Relaxed surfaces of Li4CaSr2Si2N6 (C2/m)

Miller indices refer to the conventional cell with roughly a = 6.0 Å, b = 9.5 Å, c = 6.0 Å, beta = 90.3°. A slab's termination, or an adsorbate's site, needn't be the most stable one. Unless it was free, the lattice is the bulk crystal's, which may come from another functional.

A (111) slab (3 Ca, 12 Li, 18 N, 6 Si and 6 Sr atoms), relaxed in r2SCAN:
45
Lattice="5.7132 0 0 2.6503 7.8963 0 0 0 26.0533" pbc="T T F"
Sr 0.738 0.134 7.682
Li 4.906 5.539 7.759
N 6.093 7.108 7.98
Li 5.58 3.181 8.156
N 3.01 5.614 8.28
N 4.676 1.792 8.842
Si 7.137 5.974 8.848
Si 3.671 0.446 9.229
Ca 2.738 3.299 9.173
N 6.239 4.545 9.254
N 2.148 0.94 9.876
Sr 4.273 6.246 10.322
N 7.259 7.157 10.33
Li 5.954 1.11 10.365
Li 5.233 3.169 10.384
Li 2.183 1.997 11.626
Li 3.192 0.015 11.825
N 3.631 3.98 11.804
Sr 6.789 4.969 11.805
N 6.023 2.32 12.106
Si 4.506 2.752 12.791
N 4.798 6.511 12.829
Ca 0 0 13.027
N 3.565 1.385 13.224
Si 3.858 5.144 13.262
N 2.34 5.576 13.947
Sr 1.575 2.927 14.248
N 4.733 3.916 14.249
Li 5.172 7.881 14.228
Li 6.18 5.899 14.427
N 1.105 0.739 15.723
Sr 4.091 1.65 15.731
Li 3.131 4.727 15.669
Li 2.409 6.786 15.689
N 6.215 6.956 16.177
N 2.124 3.352 16.8
Si 4.692 7.451 16.824
Ca 5.625 4.597 16.88
Si 1.226 1.923 17.205
N 3.688 6.105 17.211
N 5.354 2.282 17.774
Li 2.784 4.716 17.897
N 2.271 0.788 18.073
Li 3.457 2.357 18.294
Sr 7.626 7.762 18.371

A (112) slab (4 Ca, 16 Li, 24 N, 8 Si and 8 Sr atoms), relaxed in r2SCAN:
60
Lattice="5.7132 0 0 -0.4896 11.7953 0 0 0 25.6067" pbc="T T F"
Li -0.094 4.51 7.864
N 4.648 3.08 8.34
Li 4.919 6.982 8.325
Sr 0.788 11.25 8.294
Si 3.886 1.633 8.619
Ca 2.702 4.434 8.806
N 3.034 6.847 8.817
N 4.735 0.196 8.974
N 2.257 1.674 8.975
N 0.454 8.499 9.023
Li 0.458 2.093 9.291
N 0.513 5.592 9.341
Sr 3.52 9.431 9.277
Si 1.453 7.059 9.448
Li 5.165 3.921 10.081
Li 3.026 0.325 10.449
Si 0.642 9.105 10.722
N 1.552 10.56 10.735
Li 2.253 2.372 10.916
Sr 4.234 6.758 11.012
Ca 5.614 0.054 11.322
N 1.578 7.644 11.25
N 0.335 2.539 11.405
N 4.836 9.284 11.522
N 3.634 4.159 11.659
Sr 1.107 5.111 11.946
Li 2.941 9.364 12.102
N 3.564 1.251 12.152
Si 4.52 2.681 12.191
Li 2.005 11.354 12.617
Li 0.155 7.879 12.99
Si 3.843 4.757 13.415
N 4.799 6.187 13.455
Li 4.932 9.869 13.505
Sr 1.544 2.327 13.661
N 4.73 3.279 13.947
N 3.038 9.949 14.085
N 2.315 4.899 14.202
Ca 2.75 7.384 14.285
N 0.583 11.589 14.356
Sr 4.13 0.68 14.594
Li 0.397 5.066 14.691
N 0.609 8.674 14.871
Si 1.518 10.128 14.885
Li 5.338 7.112 15.158
Li 3.198 3.517 15.526
Si 1.197 0.379 16.158
N 2.137 1.846 16.266
Li 2.192 5.344 16.316
Sr 4.354 9.802 16.33
N 0.393 5.764 16.632
N 3.629 7.242 16.632
N 1.706 10.734 16.584
N 5.329 0.591 16.79
Ca -0.051 3.004 16.801
Si 4.477 5.804 16.988
Li 3.445 0.456 17.281
N 3.715 4.357 17.267
Sr 1.372 7.983 17.313
Li 2.744 2.927 17.742

A (110) slab (6 Ca, 24 Li, 36 N, 12 Si and 12 Sr atoms), relaxed in r2SCAN:
90
Lattice="6.1332 0 0 -0.1436 11.4254 0 0 0 30.6994" pbc="T T F"
Ca 0.044 10.988 8.112
Sr 3.452 7.109 8.372
Sr 3.077 1.972 8.548
N 4.886 3.527 8.501
N 4.935 9.176 8.528
Li 0.44 4.428 8.603
Li 0.686 8.61 8.931
N 2.133 10.305 9.239
N 2.341 4.756 9.395
Si 3.945 10.19 9.548
N 4.864 0.332 9.688
Li 5.674 2.24 9.733
Si 4.152 4.511 9.684
N 4.895 6.051 9.972
Li 0.745 6.104 10.312
Li 5.279 8.021 10.299
Li 0.754 0.382 10.624
N 1.334 2.227 10.589
N 1.194 7.952 10.668
Si 2.03 3.785 10.866
Si 1.936 9.482 10.866
N 3.737 9.394 11.163
N 3.845 3.622 11.254
Sr 3.212 0.992 11.753
Sr 3.067 6.654 11.785
Li 5.445 5.219 11.855
Li 5.301 10.692 11.927
N 1.224 4.665 12.1
N 1.161 10.427 12.072
Ca -0.021 2.625 12.691
Ca 0.171 8.192 12.987
N 5.019 0.451 13.497
N 4.97 6.17 13.534
Li 0.869 0.06 13.723
Sr 3.119 4.12 13.765
Li 0.801 5.64 13.752
Sr 3.083 9.893 13.779
N 2.439 1.576 14.432
N 2.362 7.293 14.417
Si 4.262 1.366 14.748
Si 4.194 7.084 14.761
N 5.021 2.887 15.006
N 4.962 8.602 15.03
Li 5.473 4.794 15.092
Li 5.435 10.559 15.207
Li 0.842 2.877 15.492
Li 0.804 8.642 15.607
N 1.315 4.834 15.669
N 1.256 10.549 15.694
Si 2.083 6.352 15.939
Si 2.159 0.644 15.951
N 3.982 0.434 16.268
N 3.914 6.142 16.283
Sr 3.194 3.542 16.92
Li 5.476 7.796 16.947
Sr 3.158 9.316 16.935
Li 5.551 1.95 16.976
N 1.401 1.56 17.202
N 1.307 7.266 17.166
Ca -0.028 5.244 17.712
Ca 0.165 10.811 18.008
N 5.116 3.009 18.627
N 5.053 8.77 18.599
Li 0.976 2.743 18.773
Li 0.832 8.217 18.844
Sr 3.208 1.018 18.946
Sr 3.21 6.781 18.915
N 2.431 9.814 19.445
N 2.54 4.042 19.536
Si 4.341 3.953 19.833
Si 4.247 9.651 19.833
N 5.083 5.483 20.032
Li 5.666 1.628 20.076
N 4.943 11.209 20.11
Li 0.998 5.415 20.401
Li 5.532 7.332 20.387
N 1.382 7.385 20.728
N 1.556 1.678 21.012
Si 2.125 8.925 21.015
Li 0.603 11.195 20.966
Si 2.332 3.245 21.151
N 3.936 8.679 21.305
N 4.144 3.131 21.461
Li 5.591 4.826 21.768
Li 5.837 9.007 22.096
Sr 3.343 0.038 22.151
N 1.342 4.26 22.171
N 1.391 9.909 22.198
Sr 2.825 6.327 22.327
Ca 0.099 2.448 22.587

A (101) slab (5 Ca, 20 Li, 30 N, 10 Si and 10 Sr atoms), relaxed in r2SCAN:
75
Lattice="8.4695 0 0 0 9.7305 0 0 0 26.7065" pbc="T T F"
N 0.019 0 7.897
Sr 8.379 2.549 8.5
Sr 8.379 7.181 8.5
Ca 4.099 0 8.707
N 6.08 1.454 8.74
N 6.08 8.276 8.74
Si 7.003 0 8.778
Li 5.491 3.262 9.073
Li 5.491 6.469 9.073
Si 1.093 0 9.281
N 2.064 1.418 9.406
Li 3.099 2.864 9.358
Li 3.099 6.866 9.358
N 2.064 8.313 9.406
N 6.5 4.865 9.863
N 8.13 0 10.46
N 4.131 3.44 10.805
N 4.131 6.291 10.805
Si 5.077 4.865 10.97
Li 3.226 1.531 11.143
Li 3.226 8.2 11.143
Li 0.973 1.747 11.216
Sr 6.374 1.828 11.2
Sr 6.374 7.902 11.2
Li 0.973 7.983 11.216
Si 7.573 4.865 11.324
Ca 2.039 4.865 11.443
N 0.039 3.436 11.501
N 0.039 6.294 11.501
N 4.454 0 12.053
N 6.11 4.865 12.504
N 2.064 1.436 12.954
N 2.064 8.295 12.954
Si 2.997 0 13.121
Li 1.089 3.13 13.297
Li 1.089 6.601 13.297
Ca 0 0 13.353
Sr 4.235 2.954 13.353
Li 7.381 3.13 13.409
Li 7.381 6.601 13.409
Sr 4.235 6.776 13.353
Si 5.472 0 13.585
N 6.405 1.436 13.752
N 6.405 8.295 13.752
N 2.359 4.865 14.202
N 4.016 0 14.654
N 8.43 3.436 15.205
N 8.43 6.294 15.205
Ca 6.431 4.865 15.263
Si 0.896 4.865 15.383
Li 7.497 1.747 15.49
Sr 2.096 1.828 15.506
Sr 2.096 7.902 15.506
Li 7.497 7.983 15.49
Li 5.244 1.531 15.564
Li 5.244 8.2 15.564
Si 3.393 4.865 15.736
N 4.339 3.44 15.902
N 4.339 6.291 15.902
N 0.339 0 16.246
N 1.97 4.865 16.843
N 6.405 1.418 17.301
Li 5.371 2.864 17.348
Li 5.371 6.866 17.348
N 6.405 8.313 17.301
Si 7.376 0 17.425
Li 2.978 3.262 17.634
Li 2.978 6.469 17.634
Si 1.467 0 17.929
Ca 4.371 0 18
N 2.389 1.454 17.967
N 2.389 8.276 17.967
Sr 0.09 2.549 18.206
Sr 0.09 7.181 18.206
N 8.45 0 18.809
